Relaxed crystal structures

NbNiAs2 (Pnma), relaxed in PBE:
{"group": "Pnma", "cell": {"a": 5.639, "b": 3.532, "c": 12.585}, "sites": [["Nb", "4c", 0.0094, 0.25, 0.1715], ["Ni", "4c", 0.0208, 0.25, 0.4121], ["As", "4c", 0.1463, 0.25, 0.6906], ["As", "4c", 0.1962, 0.25, 0.9632]]}

NbNiP2 (Pnma), relaxed in PBE:
{"group": "Pnma", "cell": {"a": 5.409, "b": 3.356, "c": 12.199}, "sites": [["Nb", "4c", 0.0166, 0.25, 0.1703], ["Ni", "4c", 0.0196, 0.25, 0.4148], ["P", "4c", 0.136, 0.25, 0.6905], ["P", "4c", 0.1911, 0.25, 0.9638]]}

NbWC2 (Pnma), relaxed in PBE:
{"group": "Pnma", "cell": {"a": 5.5, "b": 3.069, "c": 10.448}, "sites": [["Nb", "4c", 0.1047, 0.25, 0.1452], ["W", "4c", 0.4003, 0.25, 0.8983], ["C", "4c", 0.1443, 0.25, 0.7536], ["C", "4c", 0.775, 0.25, 0.0016]]}

TaWB2 (Pnma), relaxed in PBE:
{"group": "Pnma", "cell": {"a": 8.589, "b": 3.128, "c": 6.487}, "sites": [["Ta", "4c", 0.8966, 0.25, 0.1268], ["W", "4c", 0.8932, 0.25, 0.626], ["B", "4c", 0.1897, 0.25, 0.1257], ["B", "4c", 0.1887, 0.25, 0.6224]]}

TaW (Pnma), relaxed in PBE:
{"group": "Pnma", "cell": {"a": 9.156, "b": 4.582, "c": 6.495}, "sites": [["Ta", "4c", 0.1241, 0.25, -0.0013], ["W", "4c", 0.1256, 0.25, 0.4994], ["Ta", "4c", 0.3749, 0.25, 0.2458], ["W", "4c", 0.3749, 0.25, 0.7525]]}

TaW2Re (Pnma), relaxed in PBE:
{"group": "Pnma", "cell": {"a": 9.037, "b": 4.515, "c": 6.381}, "sites": [["Ta", "4c", 0.1247, 0.25, 0.0004], ["W", "4c", 0.1252, 0.25, 0.5002], ["Re", "4c", 0.375, 0.25, 0.2493], ["W", "4c", 0.375, 0.25, 0.7537]]}

TaNbWOs (Pnma), relaxed in PBE:
{"group": "Pnma", "cell": {"a": 9.084, "b": 4.541, "c": 6.417}, "sites": [["Ta", "4c", 0.1244, 0.25, 0.0007], ["Nb", "4c", 0.1255, 0.25, 0.5008], ["Os", "4c", 0.375, 0.25, 0.2514], ["W", "4c", 0.375, 0.25, 0.7516]]}

WOs3 (Pnma), relaxed in PBE:
{"group": "Pnma", "cell": {"a": 4.81, "b": 4.408, "c": 11.134}, "sites": [["W", "4c", 0.0871, 0.25, 0.0651], ["Os", "4c", 0.0865, 0.25, 0.3128], ["Os", "4c", 0.0786, 0.25, 0.5641], ["Os", "4c", 0.0877, 0.25, 0.8094]]}

WOs3 (P63/mmc), no spin, relaxed in PBE:
{"group": "P6_3/mmc", "cell": {"a": 5.548, "c": 4.414}, "sites": [["W", "2c", "1/3", "2/3", 0.25], ["Os", "6h", 0.8337, 0.6674, 0.25]]}

HfTaReOs (Pnma), relaxed in PBE:
{"group": "Pnma", "cell": {"a": 9.134, "b": 4.56, "c": 6.464}, "sites": [["Ta", "4c", 0.125, 0.25, -0.0006], ["Hf", "4c", 0.1247, 0.25, 0.4991], ["Os", "4c", 0.3748, 0.25, 0.2531], ["Re", "4c", 0.3751, 0.25, 0.7439]]}

YMoC2 (Pnma), relaxed in PBE:
{"group": "Pnma", "cell": {"a": 5.702, "b": 3.397, "c": 10.766}, "sites": [["Y", "4c", 0.0863, 0.25, 0.1377], ["Mo", "4c", 0.4022, 0.25, 0.8905], ["C", "4c", 0.1583, 0.25, 0.7523], ["C", "4c", 0.7221, 0.25, 0.0166]]}
